Relaxed structures from a DFT study of an O vacancy near the interface of amorphous Al2O3 on amorphous InGaZnO4

They can include metastable forms and reference structures, such as a clean host or a free molecule. Learned potentials proposed many of the starting structures, and made any amorphous part.

A periodic cell (Al104Ga40In40O315Zn40), relaxed in HSE06:
539
Lattice="11 11 0 -11 11 0 0 0 25.6374" pbc="T T T"
O 7.546 9.431 0.24
O -3.39 9.463 0.221
O 0.272 20.907 0.217
Ga -2.706 3.777 0.297
O 0.345 9.919 0.282
Ga -2.688 14.74 0.295
In 2.542 3.829 0.45
In 2.576 14.961 0.498
O 5.669 7.102 0.595
O -5.297 7.207 0.645
Zn 6.931 11.229 0.647
Zn -4.066 11.221 0.655
Zn -7.428 11.505 0.663
Zn 3.507 11.538 0.766
In 3.529 7.256 0.985
In -1.599 20.078 1.031
Ga -5.317 5.32 1.062
O -1.985 5.329 1.077
In -7.422 7.525 1.069
O 1.441 7.739 1.133
In -1.549 9.101 1.056
Ga -5.296 16.221 1.058
O -2.059 16.335 1.072
In -0.073 17.135 1.138
O 1.383 18.703 1.11
In -0.02 6.145 1.185
O -5.128 14.194 1.163
O 5.812 14.238 1.152
O 3.84 5.234 1.282
O 3.832 16.408 1.281
O -1.966 2.685 1.604
Zn -0.066 2.891 1.616
O -7.666 9.79 1.592
O -7.926 13.153 1.643
O -1.907 13.692 1.611
Zn -0.001 13.905 1.627
O 0.347 0.967 1.704
O 0.393 11.992 1.73
O 3.049 13.227 1.686
Zn -9.548 9.632 1.819
Zn 1.709 9.721 1.813
O 0.917 4.436 2.179
O 0.909 15.506 2.179
O -5.188 11.273 2.316
O 5.757 11.312 2.258
O 8.764 10.57 2.449
O -1.345 7.542 2.503
O -2.179 10.573 2.482
Ga 5.765 13.127 2.546
O -1.349 18.538 2.503
Ga -5.191 13.09 2.568
O -4.62 5.571 2.848
O -4.663 16.575 2.849
Zn -2.559 5.805 2.922
O 4.188 7.734 2.927
Zn -2.589 16.818 2.933
O -6.709 7.696 3.083
Ga -0.602 11.284 3.081
Ga 10.329 11.288 3.062
In 4.088 9.931 3.259
O 0.447 9.719 3.438
Ga -8.153 13.005 3.44
Zn -2.187 2.853 3.519
In -6.733 9.872 3.475
Ga 2.827 13.034 3.492
Zn -2.141 13.851 3.521
O 0.388 20.734 3.475
O 1.023 6.676 3.643
O 1.062 17.734 3.722
O -3.834 13.046 3.812
O 7.125 13.037 3.788
Ga -0.241 7.989 3.919
O -6.399 13.657 3.877
O 4.59 13.694 3.882
Ga -0.266 18.983 3.936
Ga 1.336 4.845 3.96
Zn -6.021 15.671 3.984
Zn 4.989 15.694 3.977
Ga 1.335 15.892 3.973
In -3.611 10.905 4.127
In 7.286 10.889 4.09
O -8.1 11.335 4.136
O -1.71 4.542 4.248
Zn 2.837 7.116 4.195
In 5.936 7.375 4.205
In -4.985 7.332 4.29
O 5.857 9.424 4.258
O 1.585 14.036 4.343
O -1.725 15.562 4.253
Zn 2.883 18.117 4.281
O 1.65 2.989 4.38
O -4.972 9.389 4.408
O 2.918 11.435 4.352
O -0.904 1.455 4.46
O 3.193 5.19 4.543
O -0.891 12.444 4.481
O 3.202 16.182 4.576
O -3.174 17.924 4.938
O -3.109 6.908 5.004
Zn -9.411 10.181 5.033
Zn 1.579 10.157 5.033
O -8.044 8.834 5.133
O 2.924 8.793 5.088
O 8.673 10.066 5.445
O -2.259 10.07 5.506
Ga -5.305 13.398 5.505
Ga 5.707 13.423 5.489
O -4.85 15.203 5.522
O 6.182 15.225 5.511
Zn 0.124 2.944 5.679
O -0.375 8.111 5.711
Zn 0.129 13.964 5.684
O -0.419 19.133 5.725
O 0.846 4.908 5.875
In -2.754 5.015 5.946
O -4.439 11.87 5.934
O 6.566 11.888 5.927
O 0.848 15.937 5.905
In -2.805 16.031 5.925
O -5.96 6.849 6.123
O 5.048 6.853 6.07
In 2.776 4.041 6.367
In 9.716 11.529 6.434
In 2.779 15.084 6.407
In -1.231 11.538 6.487
In -2.406 19.227 6.51
In -2.345 8.233 6.564
O -6.871 13.329 6.583
O 4.158 13.381 6.587
Zn 0.279 6.552 6.705
O -10.226 10.742 6.712
O 0.792 10.732 6.723
Zn 0.245 17.572 6.711
In -7.144 8.31 6.937
In 3.851 8.308 6.881
O -1.283 2.586 7.016
Zn 2.791 11.952 6.981
O -1.258 13.596 7.042
Zn -8.263 11.951 7.123
O 1.486 2.538 7.193
O 1.511 13.544 7.174
O -6.863 10.408 7.299
O 4.152 10.4 7.254
O -1.659 17.332 7.329
Zn -5.366 5.408 7.381
O -1.608 6.315 7.359
Zn -5.387 16.419 7.363
O 1.715 7.706 7.604
O 1.703 18.72 7.613
In -4.626 10.824 7.671
In 6.358 10.831 7.654
O -3.572 4.44 7.776
O -3.944 8.818 7.806
O 7.037 8.823 7.777
O -3.581 15.439 7.769
Ga 0.813 9.321 7.926
Ga 0.803 20.338 7.93
O 3.982 4.508 7.985
O 3.988 15.524 8.034
O 8.431 11.418 8.124
O -2.563 11.428 8.151
In -2.909 13.569 8.503
In 8.083 13.556 8.487
Ga -6.582 13.733 8.549
O -4.916 12.898 8.647
Ga 4.407 13.725 8.559
O -0.874 9.064 8.655
O 6.081 12.896 8.656
O -0.872 20.084 8.681
In 0.245 3.017 8.823
In 0.248 14.022 8.801
Zn -2.446 5.515 9.003
O -6.812 8.341 9.027
O 4.188 8.338 8.978
Zn -2.458 16.526 8.99
Ga 3.875 10.238 9.142
O -7.667 12.187 9.129
O 3.336 12.17 9.075
Ga -7.118 10.239 9.191
O -5.084 6.124 9.274
O 5.907 6.127 9.257
O 1.977 9.78 9.347
O -9.03 9.792 9.353
O -0.033 1.111 9.597
O -1.573 3.783 9.615
Zn 2.267 7.615 9.562
In -4.71 8.147 9.641
In 6.278 8.154 9.62
O -0.035 12.11 9.565
O -1.559 14.81 9.62
Zn 2.24 18.611 9.579
O -5.301 10.392 9.782
O 5.689 10.38 9.76
In 9.374 10.905 9.949
O 1.683 3.909 9.998
In -1.629 10.93 9.987
O 1.661 14.905 10.015
Ga -1.014 7.908 10.149
Zn 1.685 11.541 10.116
O -2.668 7.051 10.224
Zn -9.33 11.519 10.181
O -2.682 18.065 10.216
Ga -1.023 18.914 10.165
Ga 4.685 16.301 10.349
Ga 4.707 5.309 10.368
O 0.497 6.942 10.397
O 4.508 14.439 10.375
O -6.472 14.452 10.359
O 0.478 17.933 10.401
Zn 6.138 12.226 10.549
Zn -4.858 12.25 10.55
O -2.906 12.511 10.586
O 8.093 12.47 10.581
O 3.227 6.45 10.76
O 3.211 17.442 10.762
Ga 2.878 3.031 11.172
Ga 2.859 14.036 11.196
O -1.258 9.373 11.313
O -1.258 20.383 11.324
In 1.23 5.354 11.587
In 1.185 16.333 11.606
In -1.821 2.826 11.71
O -8.813 12.442 11.746
O 2.187 12.421 11.716
In -1.799 13.852 11.727
O -5.113 8.49 11.95
O -7.624 9.377 11.868
O 3.381 9.36 11.878
O -5.561 5.935 12.016
O 5.449 5.943 12.024
Zn -3.466 6.258 11.962
Ga -6.781 7.524 11.984
Ga 4.229 7.529 11.995
O 5.893 8.498 11.956
Zn -3.455 17.274 11.966
O -0.068 3.722 12.171
O -5.738 12.221 12.237
O 5.278 12.213 12.246
O -0.051 14.698 12.26
O -2.87 4.509 12.405
Zn -6.004 10.336 12.416
Zn 4.986 10.335 12.431
O -2.882 15.519 12.397
O 2.859 4.279 12.491
O 2.839 15.279 12.517
O -0.841 1.153 12.844
O -0.865 12.096 12.796
Ga 0.983 1.308 13.12
Ga -1.209 8.921 13.106
Ga 0.958 12.266 13.067
Ga -1.207 19.931 13.115
O -2.709 7.745 13.208
O -2.702 18.751 13.215
Zn 4.356 4.912 13.444
O 0.543 8.256 13.435
Ga -8.71 9.128 13.36
Ga 2.28 9.104 13.354
Zn 4.362 15.904 13.435
O 0.551 19.289 13.445
O 3.274 7.341 13.529
O 3.277 18.365 13.527
O 0.59 16.618 13.65
O 0.625 5.585 13.666
Ga -5.061 13.041 13.698
Ga 5.949 13.04 13.706
Ga -4.318 8.429 13.763
Ga 6.689 8.437 13.767
O -3.212 13.184 13.788
O 7.8 13.194 13.817
Al 0.003 3.99 13.919
O 1.529 10.744 13.935
O -9.455 10.774 13.956
O -5.123 14.844 14.021
O 5.881 14.843 14.02
Al 0.067 14.996 14.048
Al -3.234 4.061 14.072
O -4.757 10.178 14.078
O 6.25 10.184 14.086
Al -3.237 15.056 14.061
O 1.033 13.543 14.337
O 1.031 2.639 14.361
O -1.509 9.927 14.592
O 9.487 9.933 14.601
Al 0.661 6.96 14.666
Al 0.656 17.981 14.662
In -1.692 12.062 14.788
In 9.308 12.059 14.814
O -1.546 14.815 14.843
O -1.517 3.871 14.851
O -3.518 16.574 15.045
O -3.526 5.574 15.052
O -7.894 9.229 15.132
O 3.104 9.22 15.125
O -5.247 7.604 15.23
O 5.753 7.605 15.227
Al -7.348 7.504 15.339
Al 3.656 7.501 15.342
O 4.146 5.696 15.367
O -5.68 12.447 15.379
O 5.33 12.449 15.388
O 4.138 16.696 15.358
O -0.793 7.22 15.606
O -0.792 18.235 15.615
Al -9.047 10.44 15.698
Al 1.946 10.43 15.678
Al -4.813 10.926 15.677
Al 6.195 10.929 15.685
Al -5.162 5.681 15.839
O 1.986 6.759 15.764
Al -5.153 16.679 15.833
O 1.984 17.768 15.755
O 3.081 3.408 15.875
O 3.088 14.401 15.859
Al -1.161 8.959 16.043
Al 1.399 2.542 16.128
Al 2.491 5.056 16.143
Al -2.352 6.477 16.071
Al 1.418 13.523 16.091
O 0.682 15.264 16.122
Al 2.465 16.046 16.102
Al -2.354 17.487 16.067
Al -1.167 19.97 16.058
O -3.172 11.307 16.22
O 7.834 11.3 16.24
O -8.761 12.013 16.331
O 2.248 11.995 16.325
O -0.467 1.884 16.426
O 0.708 4.271 16.396
O -2.795 8.237 16.38
O 8.198 8.242 16.377
O 0.463 9.653 16.396
O -0.46 12.87 16.448
Al -6.394 13.754 16.43
Al 4.607 13.754 16.433
O 0.459 20.669 16.4
Al -1.148 3.579 16.688
Al -1.158 14.57 16.662
O -5.463 9.747 16.803
O 5.541 9.75 16.806
O -5.234 15.089 16.781
O 5.757 15.094 16.79
Al -4.478 8.213 16.936
Al 6.517 8.213 16.938
O -2.07 5.134 17.215
O -2.906 13.795 17.243
O 8.084 13.796 17.236
O -2.06 16.134 17.201
O -7.036 7.665 17.301
O 3.978 7.671 17.304
O -4.339 6.387 17.371
O -4.333 17.386 17.365
Al -3.704 4.305 17.632
Al -3.699 15.305 17.623
O -8.276 10.163 17.7
O 2.729 10.157 17.705
Al -3.087 12.141 17.776
Al 7.913 12.147 17.789
O 2.598 5.228 17.906
Al -6.808 9.311 17.851
Al 4.199 9.317 17.854
O -6.692 12.92 17.94
O 4.301 12.921 17.945
O 2.532 16.214 17.871
O 1.535 2.543 18.125
Al 0.985 9.572 18.109
O 1.543 13.573 18.075
Al 0.975 20.58 18.111
Al 2.636 12.047 18.159
Al -8.361 12.052 18.168
Al 2.737 17.878 18.341
Al 2.762 6.892 18.362
O -0.71 3.486 18.541
Al 1.128 4.326 18.514
O -0.673 14.506 18.502
O 1.388 7.941 18.588
O -0.792 9.085 18.607
Al 1.155 15.305 18.63
O 1.377 18.945 18.577
O -0.807 20.086 18.594
Al -0.101 1.794 18.729
O -4.261 8.488 18.719
O 6.741 8.488 18.721
O -4.498 11.524 18.654
O 6.497 11.534 18.662
Al -0.103 12.789 18.657
O 0.875 11.203 18.846
O -1.662 11.807 18.757
O 9.337 11.808 18.771
O 0.101 5.75 18.875
O -10.133 11.19 18.88
O 0.121 16.743 18.897
Al -3.79 17.775 19.146
Al -1.54 5.039 19.233
Al -3.793 6.776 19.151
Al -1.536 16.04 19.213
O -3.537 4.728 19.342
Al -0.304 7.428 19.294
O -3.53 15.731 19.33
O -2.054 17.822 19.333
Al -0.304 18.43 19.287
O -2.061 6.823 19.356
Al -5.868 12.494 19.477
Al 5.12 12.499 19.486
O -6.444 9.341 19.636
O 4.56 9.347 19.637
Al -1.503 10.305 19.672
Al 9.488 10.299 19.675
Al -4.608 9.957 19.796
Al 6.387 9.964 19.797
O -7.641 11.871 19.895
O 3.342 11.873 19.901
O 3.483 6.756 19.971
O 3.469 17.742 19.95
O 1.846 4.27 20.317
O 1.883 15.246 20.342
O -5.045 6.381 20.356
O 5.965 6.38 20.356
O 0.442 1.895 20.51
O -2.994 10.161 20.509
O 7.995 10.171 20.52
O 0.458 12.916 20.46
O -4.995 13.788 20.453
O 5.979 13.797 20.472
Al -6.145 7.76 20.741
Al 4.863 7.76 20.747
Al 0.983 11.204 20.734
Al -10.031 11.179 20.76
Al -4.838 15.611 20.779
Al 6.156 15.62 20.793
O -8.93 9.747 20.87
O 2.057 9.753 20.855
O -5.415 11.341 20.886
O 5.574 11.346 20.891
O -1.225 15.699 20.943
O -1.227 4.708 20.968
Al 2.95 5.463 21.037
O 0.113 7.462 21.022
Al 3.753 10.448 20.958
Al -7.239 10.457 20.952
O 0.109 18.465 21.012
O -0.553 10.392 21.108
Al 2.956 16.475 21.055
O -0.565 21.361 21.115
Al 1.312 3.029 21.456
O -4.786 8.776 21.456
O 6.209 8.776 21.465
Al 1.312 14.006 21.475
O 4.376 4.548 21.618
O 4.379 15.576 21.645
Al 0.081 5.768 21.823
Al 1.67 8.167 21.773
Al -4.379 12.648 21.808
Al 6.587 12.655 21.828
Al 0.062 16.772 21.809
Al 1.666 19.159 21.779
O -7.372 8.239 22.01
O 3.628 8.283 22.003
Al -3.39 9.604 22.134
Al 7.588 9.619 22.145
O 1.856 6.29 22.155
O 1.833 17.276 22.154
O -3.809 4.855 22.311
O -2.719 13.333 22.251
O 8.251 13.339 22.257
O -3.809 15.838 22.297
Al -2.136 4.184 22.394
Al -2.122 15.189 22.389
O -8.309 13.437 22.478
O 2.696 13.459 22.506
O 0.477 3.996 22.645
O -10 11.424 22.573
O 1.016 11.469 22.554
O 0.449 14.981 22.632
O -7.127 10.928 22.759
O 3.867 10.931 22.762
Al -0.374 10.24 22.885
Al -6.849 14.335 22.89
Al 4.144 14.374 22.92
Al -0.397 21.221 22.895
O -1.92 9.069 22.992
O 9.047 9.071 23.009
O -3.984 11.095 23.001
O 6.981 11.1 23.022
O -1.173 5.929 23.126
O -5.381 13.368 23.112
O 5.598 13.387 23.139
O -1.213 16.928 23.086
O 0.788 8.861 23.288
Al -8.527 11.846 23.307
Al 2.484 11.862 23.321
O 0.755 19.826 23.279
O 5.029 6.446 23.567
O -5.951 6.454 23.614
Al -6.835 7.92 23.637
Al 4.162 7.922 23.616
Al -4.404 5.769 23.715
Al -5.63 10.835 23.714
Al 5.34 10.829 23.745
Al -4.429 16.741 23.696
Al -1.689 7.461 23.775
Al -1.724 18.448 23.758
Al -2.282 12.708 23.867
Al 8.689 12.721 23.874
O -1.686 3.536 24.199
O -3.393 7.168 24.192
O -5.613 9.133 24.24
O -0.986 11.517 24.203
O 9.984 11.535 24.196
O -1.672 14.53 24.201
O -3.421 18.138 24.187
Al 0.093 3.976 24.325
O 5.369 9.12 24.254
Al 0.111 14.924 24.322
O -6.937 14.435 24.658
O 4.051 14.479 24.686
O 2.86 8.059 24.777
O 2.843 19.061 24.764
Al 1.061 8.418 25.027
O 2.177 11.536 24.988
O -8.85 11.557 24.973
Al -5.268 13.627 24.999
Al 5.686 13.619 25.026
Al 1.047 19.382 25.008
O -4.286 4.637 25.114
O -4.314 15.567 25.068
O 1.018 5.15 25.237
O -0.698 7.685 25.239
Al -4.421 8.224 25.193
Al 6.544 8.178 25.193
O -5.788 11.798 25.211
O 5.145 11.795 25.235
O -3.481 12.939 25.171
O 7.478 12.945 25.171
O 0.991 16.135 25.216
O -0.743 18.658 25.224
O 0.591 2.599 25.329
O 0.605 13.571 25.33
Al 0.435 0.749 25.486
Al 0.459 11.746 25.515
